Relaxed structures from a DFT study of these cases:
- an O vacancy with added N near the interface of amorphous HfO2 on amorphous In3GaZn2O8
- an O vacancy near the interface of amorphous HfO2 on amorphous In3GaZn2O8

They can include metastable forms and reference structures, such as a clean host or a free molecule. Learned potentials proposed many of the starting structures, and made any amorphous part.

A periodic cell (Ga10Hf40In30NO159Zn20, charge +2, net moment 1 μB), relaxed in r2SCAN:
260
Lattice="11 0 0 0 11 0 0 0 26.6804" pbc="T T T"
O 7.887 0.961 0.008
In 1.714 9.26 0.244
O 4.319 5.732 0.338
O 5.042 0.008 0.526
Ga 0.857 4.093 0.728
O 3.448 8.256 0.744
In 9.639 1.835 0.914
O 10.527 5.398 0.907
Zn 5.01 1.892 0.98
O 0.373 7.805 1.121
O 6.952 5.303 1.437
Zn 6.9 7.439 1.448
O 7.473 9.589 1.43
O 8.852 7.309 1.591
In 9.645 9.362 1.77
O 0.546 2.644 1.89
O 0.743 10.206 1.924
In 1.858 0.977 2.012
O 1.924 5.027 2.05
In 4.795 9.496 1.958
Zn 7.231 0.414 2.08
In 3.646 6.484 2.126
O 3.522 2.227 2.322
In 8.845 5.266 2.295
O 9.236 0.388 2.423
Zn 5.862 4.101 2.411
Ga 0.72 6.467 2.386
O 6.261 2.222 2.566
O 9.062 3.194 2.714
O 5.364 7.602 2.78
O 3.173 10.523 3.023
O 2.097 7.354 3.287
Zn 2.993 3.775 3.362
O 5.872 10.659 3.423
O 4.567 4.991 3.493
Zn 4.526 1.025 3.591
O 10.535 5.832 3.66
In 1.599 9.283 3.721
Zn 7.695 2.391 3.907
In 10.903 3.49 3.881
O 10.283 9.061 3.882
O 0.619 1.31 4.111
O 7.941 5.59 4.249
In 9.938 0.104 4.442
In 5.777 6.54 4.656
In 9.273 7.345 4.665
O 8.011 0.673 4.892
O 1.791 3.736 4.917
O 7.313 8.032 4.862
O 4.058 1.958 5.239
In 6.675 9.9 5.189
O 7.095 3.081 5.641
O 9.85 3.574 5.686
O 3.821 6.823 5.662
O 1.876 9.268 5.777
Ga 8.102 4.626 5.854
In 1.293 1.65 6.041
N 3.342 1.199 6.078
In 2.617 5.203 6.223
O 4.779 9.571 6.178
O 6.318 5.464 6.362
O 10.66 0.182 6.478
Ga 3.357 8.386 6.501
O 9.93 7.957 6.55
Zn 5.483 3.514 6.803
In 7.706 1.418 6.886
Zn 0.313 9.267 6.905
Ga 4.541 0.131 7.145
O 7.425 10.336 7.103
O 5.684 1.569 7.411
O 8.834 5.317 7.448
O 3.829 4.178 7.504
O 1.018 5.493 7.467
In 10.558 4.001 7.712
Ga 9.188 7.063 7.933
O 0.875 2.249 8.015
Zn 6.363 6.064 8.146
O 9.033 2.312 8.178
O 2.838 8.065 8.252
In 10.364 0.607 8.581
O 7.572 7.548 8.734
O 6.327 4.049 8.812
O 0.593 9.837 8.79
Zn 1.494 6.714 8.928
O 4.433 10.593 8.893
In 7.164 9.71 9.008
O 10.457 7.051 9.298
Zn 5.407 1.375 9.421
Zn 2.03 2.114 9.526
In 4.314 4.48 9.54
In 2.596 9.719 9.615
O 7.159 0.811 9.725
In 8.036 3.477 9.749
O 9.163 10.016 9.692
O 10.072 4.277 9.825
O 5.286 6.416 9.807
O 3.954 2.464 9.9
O 2.643 5.676 10.234
Ga 10.558 8.827 10.248
O 10.423 1.236 10.549
O 2.263 0.494 10.682
O 1.364 8.104 10.72
Ga 9.816 5.957 10.8
O 6.415 9.112 10.878
In 7.016 7.1 10.958
In 3.797 7.199 11.119
O 8.024 5.293 11.17
In 8.538 0.561 11.256
O 1.62 2.992 11.264
O 9.134 7.712 11.324
O 3.628 9.208 11.511
O 8.415 2.691 11.701
In 10.558 3.06 11.661
Ga 5.214 10.098 11.831
Zn 0.768 0.419 11.891
In 3.568 1.941 11.954
O 4.053 4.099 12.084
In 2.033 4.835 12.126
O 10.808 9.717 12.096
O 5.412 0.895 12.233
O 10.87 5.271 12.19
O 5.44 6.795 12.53
In 1.332 8.361 12.822
Zn 8.038 4.229 12.899
O 7.939 10.604 12.963
O 2.641 6.645 13.139
In 9.149 8.806 13.134
O 10.775 1.53 13.184
Ga 4.995 5.126 13.252
O 2.576 0.976 13.534
O 5.226 9.832 13.731
O 6.39 4.093 13.782
O 10.713 7.507 13.881
O 1.23 3.948 13.961
O 7.745 7.669 14.063
Zn 5.897 7.988 14.069
Hf 6.386 0.447 14.282
O 9.218 4.535 14.396
Hf 10.96 5.587 14.402
Zn 3.358 10.399 14.385
Hf 1.197 2.057 14.706
O 2.263 8.775 14.673
Zn 9.838 0.718 14.777
O 4.324 5.324 14.984
O 5.183 1.932 15.083
O 8.111 0.427 15.374
Hf 3.144 7.008 15.372
O 0.531 10.94 15.378
Zn 8.289 6.727 15.599
O 10.472 2.423 15.708
O 4.901 7.989 15.706
Hf 5.818 3.909 15.768
O 1.483 5.935 15.826
O 2.478 2.397 16.226
O 5.886 10.785 16.191
O 7.48 2.788 16.344
O 9.986 5.945 16.252
O 3.131 10.728 16.312
Hf 9.248 3.855 16.445
O 6.945 5.456 16.381
Hf 1.372 9.733 16.707
Hf 4.347 1.224 16.872
O 7.644 7.96 17.048
Hf 5.82 8.951 17.24
Hf 7.794 0.918 17.331
O 4.677 3.414 17.344
O 2.513 7.846 17.284
O 10.806 8.293 17.371
O 0.137 4.129 17.596
O 9.492 10.694 17.649
Hf 0.65 6.421 17.674
Hf 2.013 3.326 17.922
O 9.228 2.092 18.243
O 8.617 4.652 18.212
O 5.955 1.287 18.322
Hf 9.05 8.816 18.34
Hf 7.073 6.029 18.36
O 5.315 7.401 18.442
O 4.5 9.924 18.535
O 7.238 10.043 18.532
O 1.295 10.675 18.482
O 3.364 1.892 18.678
O 2.19 5.194 18.711
O 0.888 2.139 19.118
Hf 10.482 0.573 19.24
Hf 10.048 3.689 19.441
O 5.979 4.831 19.364
Hf 3.604 8.162 19.385
Hf 5.244 3.012 19.453
O 10.675 5.881 19.502
O 8.347 7.198 19.489
O 1.485 7.725 19.727
O 10.014 9.499 19.994
Hf 2.507 0.675 20.096
Hf 5.912 10.72 20.058
O 6.826 2.436 20.512
Hf 1.525 5.785 20.645
O 4.518 1.046 20.733
O 9.823 1.95 20.705
O 8.711 4.508 20.732
O 3.62 6.591 20.655
O 2.721 9.708 20.733
O 5.093 9.051 20.917
O 0.639 0.187 21.005
O 0.491 3.997 21.029
O 4.274 3.693 21.132
Hf 9.291 6.354 21.148
Hf 0.705 9.077 21.192
O 7.347 10.679 21.398
O 2.3 1.927 21.715
O 0.101 6.985 21.878
Hf 7.494 3.479 22
Hf 0.321 2.143 22.082
O 8.023 7.617 22.092
Hf 4.396 5.493 22.206
O 6.407 5.194 22.385
O 2.259 5.638 22.533
Hf 3.908 9.128 22.595
Hf 4.15 2.151 22.652
Hf 8.204 9.53 22.671
O 1.962 8.561 22.815
O 10.217 9.407 22.792
O 4.192 0.026 23.116
O 8.848 5.365 23.087
O 6.189 2.358 23.262
O 8.892 2.603 23.286
O 4.806 7.362 23.276
O 4.03 4.054 23.611
O 0.607 0.673 23.724
O 0.448 3.25 23.802
Hf 7.244 6.58 23.794
Hf 1.351 6.866 23.823
O 7.262 8.638 24.262
O 8.604 10.916 24.279
Hf 9.734 4.187 24.53
O 3.223 1.838 24.56
Hf 7.504 1.708 24.695
Hf 10.511 10.245 24.683
O 6.125 0.18 24.938
O 10.92 5.907 24.889
O 3.726 9.186 24.861
O 5.741 5.785 25.002
O 2.796 6.292 25.051
O 0.593 8.498 25.229
Hf 4.118 0.106 25.254
Hf 1.187 1.89 25.267
O 8.073 3.493 25.522
O 8.38 6.259 25.505
Hf 3.874 4.314 25.58
Hf 4.473 7.371 25.596
Hf 7.289 9.851 26.049
O 10.84 0.559 26.202
O 10.622 3.126 26.178
O 9.3 9.124 26.189
O 5.34 3.153 26.298
O 2.188 3.512 26.281
Zn 6.799 4.718 26.291
Hf 10.024 7.1 26.331
O 2.378 0.313 26.501
O 6.016 8.29 26.556

A periodic cell (Ga10Hf40In30NO159Zn20, charge +2, net moment 1 μB), relaxed in r2SCAN:
260
Lattice="11 0 0 0 11 0 0 0 26.6804" pbc="T T T"
O 7.892 0.97 0.004
In 1.721 9.244 0.209
O 4.338 5.748 0.333
O 5.023 0.041 0.54
Ga 0.831 4.095 0.711
O 3.456 8.272 0.755
In 9.622 1.845 0.935
O 10.496 5.398 0.908
Zn 5.017 1.914 1.05
O 0.405 7.784 1.12
O 6.972 5.314 1.421
Zn 6.896 7.411 1.412
O 7.394 9.636 1.458
O 8.847 7.345 1.611
In 9.595 9.398 1.754
In 1.855 0.964 1.923
O 0.559 2.644 1.895
O 0.684 10.213 1.852
O 1.93 5.061 1.966
In 4.848 9.52 1.96
Zn 7.179 0.452 2.141
In 3.638 6.521 2.104
In 8.852 5.256 2.306
O 3.526 2.181 2.396
Zn 5.881 4.143 2.437
Ga 0.703 6.444 2.383
O 9.186 0.404 2.456
O 6.325 2.278 2.562
O 9.096 3.195 2.768
O 5.371 7.625 2.768
O 3.109 10.455 2.955
Zn 2.987 3.826 3.252
O 2.078 7.306 3.336
O 4.563 5.037 3.481
O 5.815 10.705 3.533
In 1.521 9.228 3.604
Zn 4.329 0.926 3.735
O 10.491 5.883 3.653
In 10.959 3.442 3.943
O 10.271 9.087 3.873
Zn 7.694 2.424 3.96
O 0.595 1.262 4.087
O 7.848 5.655 4.203
In 9.871 0.107 4.464
In 5.748 6.617 4.643
In 9.229 7.376 4.621
O 1.84 3.894 4.789
O 7.293 8.108 4.941
O 7.995 0.732 4.987
In 6.675 9.98 5.324
O 3.567 1.305 5.455
O 9.774 3.758 5.618
O 7.069 3.109 5.712
O 3.792 6.941 5.665
O 1.906 9.512 5.719
In 1.612 0.817 5.795
Ga 8.025 4.707 5.812
In 2.636 5.231 6.176
O 6.263 5.532 6.344
O 4.792 9.709 6.389
O 10.711 0.06 6.471
O 9.969 7.897 6.514
Ga 3.369 8.5 6.515
Ga 4.348 0.437 6.886
Zn 5.502 3.608 6.863
Zn 0.355 9.143 6.947
In 7.693 1.483 7.017
O 7.535 10.391 7.226
O 5.607 1.603 7.436
O 8.732 5.385 7.43
O 3.822 4.218 7.504
O 1.067 5.407 7.51
In 10.448 4.133 7.609
O 1.864 1.239 7.943
Ga 9.141 7.117 7.923
O 9.353 2.285 8
N 2.828 0.244 8.076
Zn 6.374 6.067 8.165
O 2.742 8.116 8.203
In 10.243 0.415 8.57
O 7.537 7.574 8.736
O 6.362 4.084 8.784
O 0.469 9.701 8.844
Zn 1.49 6.684 8.976
In 7.012 9.647 9.079
O 10.43 6.999 9.257
Zn 5.49 1.346 9.464
In 4.324 4.453 9.549
O 7.408 1.317 9.607
O 5.06 10.425 9.604
Zn 2.104 1.969 9.739
In 2.577 9.686 9.682
In 8.041 3.411 9.778
O 10.056 4.238 9.764
O 5.293 6.41 9.833
O 9.037 10.019 9.757
O 4.035 2.44 9.985
O 2.658 5.631 10.249
Ga 10.505 8.76 10.283
O 10.515 1.214 10.473
O 1.347 8.028 10.715
Ga 9.823 5.902 10.774
O 2.374 0.4 10.899
In 7.026 7.05 11.024
In 8.559 0.592 11.248
O 8.031 5.248 11.166
In 3.806 7.125 11.187
O 6.687 9.075 11.173
O 1.633 2.984 11.261
O 9.194 7.649 11.323
O 3.618 9.109 11.555
Ga 5.203 10.119 11.579
In 10.592 3.033 11.656
O 8.505 2.694 11.776
Zn 0.776 0.374 11.928
In 3.701 1.937 12.078
O 4.051 4.084 12.149
O 10.812 9.68 12.072
O 5.548 0.895 12.208
In 2.037 4.806 12.159
O 10.875 5.228 12.168
O 5.446 6.747 12.567
In 1.343 8.335 12.819
Zn 8.05 4.216 12.928
O 8.102 10.711 13.033
In 9.132 8.803 13.108
O 10.809 1.502 13.17
O 2.637 6.612 13.166
Ga 5 5.109 13.315
O 2.649 1.018 13.624
O 5.218 9.869 13.655
O 6.398 4.064 13.8
O 10.709 7.493 13.867
O 1.209 3.926 13.967
O 7.736 7.675 14.048
Zn 5.891 8.066 14.006
Hf 6.391 0.427 14.25
O 9.209 4.566 14.417
Hf 10.963 5.586 14.41
Zn 3.403 10.366 14.381
Zn 9.789 0.704 14.721
Hf 1.185 2.026 14.733
O 2.259 8.767 14.676
O 4.325 5.308 15.036
O 5.196 1.923 15.078
O 8.091 0.395 15.418
Hf 3.153 7.007 15.393
O 0.505 10.942 15.373
Zn 8.284 6.724 15.581
O 10.432 2.413 15.688
O 4.911 7.999 15.674
Hf 5.83 3.886 15.79
O 1.484 5.93 15.831
O 2.466 2.398 16.244
O 5.849 10.764 16.179
O 9.992 5.951 16.264
O 3.111 10.723 16.313
O 7.485 2.779 16.369
O 6.966 5.439 16.382
Hf 9.246 3.857 16.452
Hf 1.359 9.738 16.696
Hf 4.345 1.207 16.862
O 7.647 7.949 17.045
Hf 5.822 8.944 17.223
Hf 7.798 0.911 17.345
O 2.519 7.84 17.29
O 4.678 3.395 17.353
O 10.809 8.29 17.375
O 0.137 4.116 17.599
Hf 0.646 6.416 17.674
O 9.497 10.685 17.666
Hf 2.015 3.321 17.937
O 8.619 4.645 18.228
O 5.948 1.271 18.325
O 9.237 2.083 18.258
Hf 9.049 8.809 18.339
Hf 7.071 6.024 18.357
O 5.307 7.387 18.427
O 4.498 9.909 18.534
O 7.235 10.031 18.526
O 1.291 10.67 18.484
O 3.364 1.881 18.682
O 2.189 5.194 18.718
O 0.891 2.133 19.134
Hf 10.482 0.565 19.247
Hf 10.046 3.682 19.447
O 5.979 4.819 19.358
Hf 3.603 8.152 19.375
Hf 5.242 2.999 19.451
O 10.674 5.879 19.507
O 8.339 7.193 19.491
O 1.485 7.722 19.734
O 10.01 9.484 20.003
Hf 5.906 10.709 20.049
Hf 2.506 0.668 20.094
O 6.829 2.433 20.511
Hf 1.525 5.785 20.646
O 4.52 1.04 20.736
O 9.822 1.946 20.717
O 8.719 4.506 20.75
O 3.621 6.587 20.66
O 2.721 9.702 20.738
O 5.092 9.044 20.921
O 0.639 0.182 21.012
O 0.496 3.995 21.032
O 4.28 3.692 21.138
Hf 9.288 6.358 21.145
Hf 0.702 9.074 21.195
O 7.346 10.68 21.386
O 2.302 1.923 21.715
O 0.098 6.984 21.886
Hf 7.483 3.482 21.997
Hf 0.323 2.146 22.076
O 8.019 7.623 22.092
Hf 4.395 5.492 22.21
O 6.407 5.207 22.384
O 2.257 5.637 22.539
Hf 3.901 9.134 22.589
Hf 4.147 2.15 22.65
Hf 8.2 9.535 22.664
O 1.956 8.563 22.825
O 10.212 9.412 22.797
O 4.197 0.027 23.123
O 8.85 5.383 23.096
O 6.182 2.363 23.267
O 8.879 2.615 23.292
O 4.79 7.373 23.289
O 4.027 4.055 23.62
O 0.6 0.674 23.721
O 0.433 3.255 23.804
Hf 7.248 6.593 23.798
Hf 1.342 6.864 23.82
O 7.26 8.653 24.264
O 8.595 10.924 24.275
Hf 9.72 4.2 24.532
O 3.208 1.837 24.554
Hf 7.504 1.719 24.695
Hf 10.496 10.26 24.682
O 6.119 0.192 24.945
O 10.921 5.907 24.906
O 3.703 9.201 24.882
O 5.742 5.792 24.994
O 2.787 6.301 25.064
O 0.563 8.501 25.228
Hf 4.113 0.123 25.258
Hf 1.169 1.903 25.254
O 8.058 3.507 25.522
O 8.381 6.284 25.51
Hf 3.861 4.324 25.585
Hf 4.472 7.38 25.584
Hf 7.275 9.874 26.054
O 10.823 0.585 26.196
O 10.604 3.136 26.185
O 9.283 9.149 26.217
O 5.307 3.158 26.331
O 2.179 3.503 26.282
Zn 6.768 4.707 26.289
Hf 10.025 7.111 26.341
O 2.362 0.318 26.495
O 6.017 8.297 26.551

A periodic cell (Ga10Hf40In30NO159Zn20, charge +4, net moment 1 μB), relaxed in r2SCAN:
260
Lattice="11 0 0 0 11 0 0 0 26.6804" pbc="T T T"
O 7.86 0.904 0.055
O 4.326 5.727 0.338
In 1.705 9.248 0.258
O 5.049 0.018 0.543
Ga 0.822 4.098 0.724
O 3.443 8.242 0.73
In 9.609 1.833 0.938
O 10.488 5.409 0.918
Zn 4.954 1.894 1.063
O 0.347 7.798 1.141
O 6.965 5.332 1.43
Zn 6.886 7.396 1.458
O 7.412 9.599 1.488
O 8.812 7.349 1.638
In 9.663 9.371 1.787
O 0.528 2.638 1.887
O 0.702 10.205 1.92
In 1.824 0.965 2.01
O 1.899 5.019 2.044
In 4.785 9.489 1.95
Zn 7.145 0.455 2.061
In 3.632 6.487 2.114
In 8.843 5.257 2.333
O 3.513 2.167 2.428
Zn 5.868 4.111 2.394
Ga 0.701 6.459 2.405
O 9.151 0.368 2.455
O 6.347 2.258 2.527
O 9.061 3.188 2.752
O 5.363 7.604 2.768
O 3.118 10.424 2.958
Zn 2.987 3.793 3.331
O 2.09 7.325 3.299
O 4.572 4.995 3.484
O 5.822 10.718 3.455
O 10.495 5.862 3.67
In 1.548 9.244 3.735
Zn 4.274 0.866 3.777
In 10.938 3.462 3.886
O 10.262 9.083 3.898
Zn 7.683 2.367 3.96
O 0.634 1.308 4.113
O 7.888 5.611 4.269
In 9.938 0.125 4.505
In 5.772 6.552 4.654
In 9.236 7.379 4.686
O 1.838 3.76 4.916
O 7.263 8.066 4.917
O 8.01 0.694 4.982
In 6.651 9.95 5.271
O 3.481 1.359 5.44
O 9.861 3.629 5.645
O 7.106 3.085 5.726
O 3.868 6.89 5.683
Ga 8.182 4.612 5.837
O 1.889 9.256 5.775
In 1.5 1.609 5.996
In 2.656 5.253 6.208
O 4.734 9.747 6.254
O 6.285 5.445 6.392
O 10.788 0.159 6.465
O 9.926 7.977 6.548
Ga 3.39 8.456 6.534
Ga 4.267 0.446 6.824
Zn 5.574 3.599 6.859
Zn 0.351 9.237 6.94
In 7.673 1.395 7.031
O 7.421 10.337 7.192
O 5.571 1.623 7.364
O 8.855 5.339 7.41
O 3.892 4.198 7.482
O 1.084 5.505 7.483
In 10.608 3.999 7.697
O 0.989 2.282 7.919
Ga 9.188 7.077 7.932
N 2.877 0.308 8.119
O 9.165 2.332 8.076
Zn 6.415 6.047 8.207
O 2.891 8.089 8.275
In 10.4 0.583 8.536
O 7.569 7.535 8.741
O 6.367 4.068 8.792
O 0.515 9.754 8.842
Zn 1.513 6.721 8.98
In 7.043 9.633 9.081
O 10.456 7.011 9.278
Zn 5.444 1.29 9.408
Zn 2.131 1.925 9.457
O 7.326 1.215 9.629
In 4.357 4.445 9.59
O 5.006 10.371 9.591
In 2.602 9.681 9.664
O 9.071 10.03 9.699
In 8.049 3.357 9.759
O 10.076 4.241 9.794
O 4.015 2.421 9.889
O 5.317 6.401 9.854
O 2.68 5.634 10.235
Ga 10.506 8.797 10.243
O 10.479 1.196 10.501
O 1.371 8.038 10.696
O 2.343 0.431 10.8
Ga 9.829 5.903 10.783
In 7.04 7.048 11.047
In 8.55 0.544 11.221
O 1.679 2.943 11.176
O 8.04 5.238 11.178
In 3.808 7.147 11.167
O 6.691 9.096 11.162
O 9.189 7.655 11.321
In 10.621 3.027 11.6
O 3.597 9.127 11.607
Ga 5.194 10.115 11.592
O 8.51 2.663 11.755
Zn 0.771 0.37 11.87
In 3.622 1.914 11.962
O 4.101 4.07 12.084
In 2.059 4.77 12.117
O 10.823 9.674 12.063
O 5.498 0.898 12.211
O 10.902 5.227 12.174
O 5.437 6.756 12.572
In 1.344 8.323 12.799
Zn 8.06 4.175 12.91
O 10.836 1.509 13.145
In 9.147 8.78 13.109
O 8.148 10.716 13.067
O 2.614 6.586 13.166
Ga 5.021 5.09 13.283
O 2.665 0.979 13.579
O 5.256 9.863 13.662
O 6.437 4.115 13.858
O 10.714 7.478 13.873
O 1.247 3.905 13.955
Zn 5.902 8.051 14.027
O 7.748 7.66 14.065
Hf 6.38 0.47 14.216
Zn 3.421 10.329 14.336
O 9.258 4.498 14.408
Hf 10.985 5.568 14.376
Zn 9.778 0.67 14.63
Hf 1.224 1.992 14.677
O 2.253 8.756 14.668
O 4.308 5.299 14.999
O 5.229 1.968 15.116
O 0.484 10.906 15.331
O 8.068 0.59 15.397
Hf 3.145 6.991 15.356
Zn 8.269 6.726 15.616
O 10.472 2.352 15.673
O 4.887 8.003 15.686
Hf 5.803 3.946 15.826
O 1.47 5.931 15.83
O 2.471 2.361 16.225
O 5.866 10.783 16.156
O 9.961 5.917 16.289
O 3.126 10.706 16.277
Hf 9.335 3.793 16.393
O 6.864 5.545 16.436
O 7.49 2.909 16.483
Hf 1.363 9.736 16.656
Hf 4.321 1.217 16.837
O 7.611 8.021 17.038
Hf 5.78 9.016 17.2
Hf 7.782 0.962 17.343
O 2.502 7.835 17.296
O 4.585 3.459 17.371
O 10.79 8.3 17.36
O 0.161 4.104 17.583
Hf 0.659 6.438 17.665
O 9.471 10.73 17.659
Hf 2.071 3.331 17.905
O 8.669 4.72 18.204
O 5.924 1.3 18.292
O 9.244 2.144 18.256
Hf 9.039 8.843 18.32
Hf 6.934 6.176 18.359
O 5.286 7.423 18.447
O 4.471 9.934 18.54
O 7.216 10.072 18.533
O 1.29 10.681 18.459
O 3.363 1.869 18.672
O 2.181 5.205 18.72
O 0.91 2.156 19.125
Hf 10.5 0.569 19.232
O 6.093 4.761 19.321
Hf 5.229 2.979 19.444
Hf 3.55 8.18 19.367
Hf 10.155 3.661 19.471
O 10.66 5.848 19.487
O 8.344 7.195 19.462
O 1.45 7.718 19.726
O 10.005 9.506 19.989
Hf 2.51 0.661 20.084
Hf 5.917 10.725 20.067
O 6.814 2.381 20.508
Hf 1.529 5.789 20.645
O 4.511 1.049 20.734
O 9.852 1.939 20.719
O 8.734 4.459 20.707
O 3.613 6.605 20.652
O 2.71 9.688 20.73
O 5.096 9.069 20.931
O 0.648 0.175 21.006
O 4.284 3.705 21.119
O 0.521 3.988 21.054
Hf 9.275 6.327 21.125
Hf 0.684 9.073 21.198
O 7.351 10.681 21.412
O 2.304 1.918 21.715
O 0.079 6.97 21.871
Hf 7.491 3.458 21.969
Hf 0.338 2.118 22.099
O 8.021 7.604 22.082
Hf 4.389 5.497 22.207
O 6.406 5.186 22.362
O 2.259 5.639 22.536
Hf 4.138 2.152 22.65
Hf 3.904 9.129 22.592
Hf 8.198 9.515 22.666
O 1.952 8.555 22.822
O 10.21 9.408 22.805
O 4.166 0.033 23.126
O 8.841 5.345 23.072
O 6.182 2.358 23.267
O 8.861 2.595 23.297
O 4.805 7.357 23.28
O 4.031 4.055 23.613
O 0.607 0.66 23.743
O 0.425 3.237 23.819
Hf 7.24 6.561 23.776
Hf 1.343 6.861 23.819
O 7.25 8.624 24.266
O 8.583 10.899 24.303
Hf 9.712 4.18 24.535
O 3.214 1.852 24.577
Hf 7.484 1.708 24.682
Hf 10.5 10.244 24.697
O 6.113 0.173 24.931
O 10.917 5.896 24.897
O 3.744 9.187 24.871
O 5.747 5.78 25.003
O 2.799 6.301 25.057
O 0.565 8.489 25.247
Hf 4.105 0.115 25.261
Hf 1.169 1.895 25.283
O 8.383 6.24 25.497
O 8.06 3.459 25.558
Hf 3.861 4.3 25.584
Hf 4.471 7.364 25.587
Hf 7.277 9.852 26.011
O 10.813 0.57 26.217
O 10.597 3.13 26.194
O 9.275 9.127 26.232
O 2.168 3.516 26.294
Zn 6.782 4.7 26.292
Hf 10.02 7.093 26.324
O 5.306 3.15 26.362
O 2.364 0.306 26.516
O 6.037 8.295 26.598
